Relaxed surfaces of PdAs2F12 (P-1)

Miller indices refer to the conventional cell with roughly a = 5.0 Å, b = 5.4 Å, c = 9.0 Å, alpha = 104.9°, beta = 90.2°, gamma = 117.7°. A slab's termination, or an adsorbate's site, needn't be the most stable one. Unless it was free, the lattice is the bulk crystal's, which may come from another functional.

A (001) slab (8 As, 48 F and 4 Pd atoms), relaxed in r2SCAN+rVV10:
60
Lattice="4.8626 0 0 -0.0868 9.4458 0 0 0 29.2943" pbc="T T F"
F 1.593 4.576 7.136
F 3.981 9.299 7.136
F 0.672 1.782 7.784
F 3.06 6.505 7.784
F 3.711 4.175 8.42
F 1.237 8.898 8.42
As 4.808 0.444 8.528
As 2.334 5.167 8.528
F 3.349 1.42 8.887
F 0.874 6.143 8.887
F 1.536 3.891 9.517
F 3.924 8.614 9.517
F 0.548 1.055 10.131
F 2.936 5.778 10.131
Pd 2.328 2.205 10.646
Pd 4.715 6.928 10.646
F 4.107 3.353 11.165
F 1.632 8.076 11.165
F 3.113 0.522 11.781
F 0.639 5.245 11.781
F 1.312 2.996 12.403
F 3.7 7.718 12.403
As 4.711 3.963 12.768
As 2.237 8.686 12.768
F 0.941 0.223 12.884
F 3.329 4.946 12.884
F 3.998 2.614 13.507
F 1.523 7.337 13.507
F 0.595 4.561 14.156
F 2.983 9.284 14.156
F 1.55 2.065 15.138
F 3.938 6.787 15.138
F 3.01 4.012 15.787
F 0.535 8.735 15.787
F 3.679 1.68 16.41
F 1.204 6.403 16.41
As 2.296 2.663 16.527
As 4.684 7.386 16.527
F 0.833 3.63 16.891
F 3.221 8.353 16.891
F 1.507 1.381 17.513
F 3.895 6.103 17.513
F 2.901 3.273 18.129
F 0.426 7.996 18.129
Pd 4.68 4.42 18.648
Pd 2.206 9.143 18.648
F 4.072 0.848 19.163
F 1.597 5.571 19.163
F 0.609 2.735 19.778
F 2.997 7.458 19.778
F 1.271 0.482 20.408
F 3.659 5.205 20.408
As 4.674 1.458 20.766
As 2.199 6.181 20.766
F 3.296 2.451 20.875
F 0.822 7.174 20.875
F 3.947 0.121 21.51
F 1.473 4.844 21.51
F 0.552 2.05 22.158
F 2.94 6.773 22.158

A (01-2) slab (12 As, 72 F and 6 Pd atoms), relaxed in r2SCAN+rVV10 with the first 30 atoms held:
90
Lattice="4.8626 0 0 -0.2775 21.1673 0 0 0 24.5396" pbc="T T F"
F 0.67 5.065 10.709
F 0.65 10.337 10.716
F 0.531 15.649 10.709
F 0.511 20.921 10.716
F 3.475 0.388 11.66
F 3.353 5.646 11.715
F 4.117 8.631 11.738
F 3.336 10.972 11.66
F 3.214 16.23 11.715
F 3.978 19.215 11.738
F 4.073 3.297 11.752
F 3.934 13.881 11.752
As -0.047 4.739 12.211
As -0.186 15.323 12.211
Pd 2.336 7.491 12.27
As 4.719 10.242 12.329
Pd 2.197 18.074 12.27
As 4.58 20.825 12.329
F 0.738 1.1 12.788
F 0.555 6.35 12.801
F 1.319 9.335 12.825
F 0.599 11.684 12.788
F 0.416 16.933 12.801
F 1.18 19.919 12.825
F 1.336 4.009 12.88
F 1.197 14.593 12.88
F 4.022 4.644 13.824
F 4.002 9.916 13.831
F 3.884 15.228 13.824
F 3.863 20.5 13.831
F 2.076 2.535 6.173
F 1.937 13.118 6.173
F 3.772 0.925 6.999
F 3.633 11.508 6.999
F 4.209 3.361 7.198
F 3.025 8.335 7.173
F 4.071 13.944 7.197
F 2.887 18.919 7.173
As 2.899 2.386 7.638
As 2.76 12.97 7.637
F 1.559 6.508 8.094
F 1.42 17.092 8.094
F 1.683 1.173 8.193
F 0.83 8.848 8.176
F 1.545 11.756 8.194
F 0.692 19.432 8.176
F 2.064 3.596 8.469
F 1.926 14.18 8.469
As 2.29 7.92 8.647
As 2.151 18.504 8.647
Pd 4.764 0.093 8.765
Pd 4.626 10.676 8.765
F 3.753 1.948 9.183
F 3.615 12.532 9.182
F 3.67 7.149 9.278
F 2.885 9.492 9.328
F 3.532 17.733 9.278
F 2.747 20.076 9.328
F 1.504 7.732 10.256
F 1.365 18.315 10.256
F 3.168 7.249 14.283
F 3.03 17.833 14.283
F 1.786 5.489 15.212
F 1.648 16.073 15.212
F 1.001 7.832 15.261
F 0.863 18.415 15.261
F 1.057 2.449 15.357
F 0.919 13.033 15.357
Pd 0.046 4.305 15.774
Pd -0.093 14.888 15.774
As 2.382 7.061 15.893
As 2.243 17.644 15.893
F 2.746 0.801 16.071
F 2.608 11.385 16.07
F 3.127 3.225 16.346
F 2.989 13.808 16.347
F 3.841 6.133 16.364
F 3.113 8.473 16.445
F 3.703 16.717 16.364
F 2.974 19.057 16.445
As 1.912 2.011 16.902
As 1.773 12.595 16.902
F 0.601 1.037 17.342
F 0.462 11.62 17.341
F 1.646 6.646 17.367
F 1.508 17.229 17.367
F 1.039 3.473 17.541
F 0.9 14.056 17.541
F 2.735 1.863 18.367
F 2.596 12.446 18.367
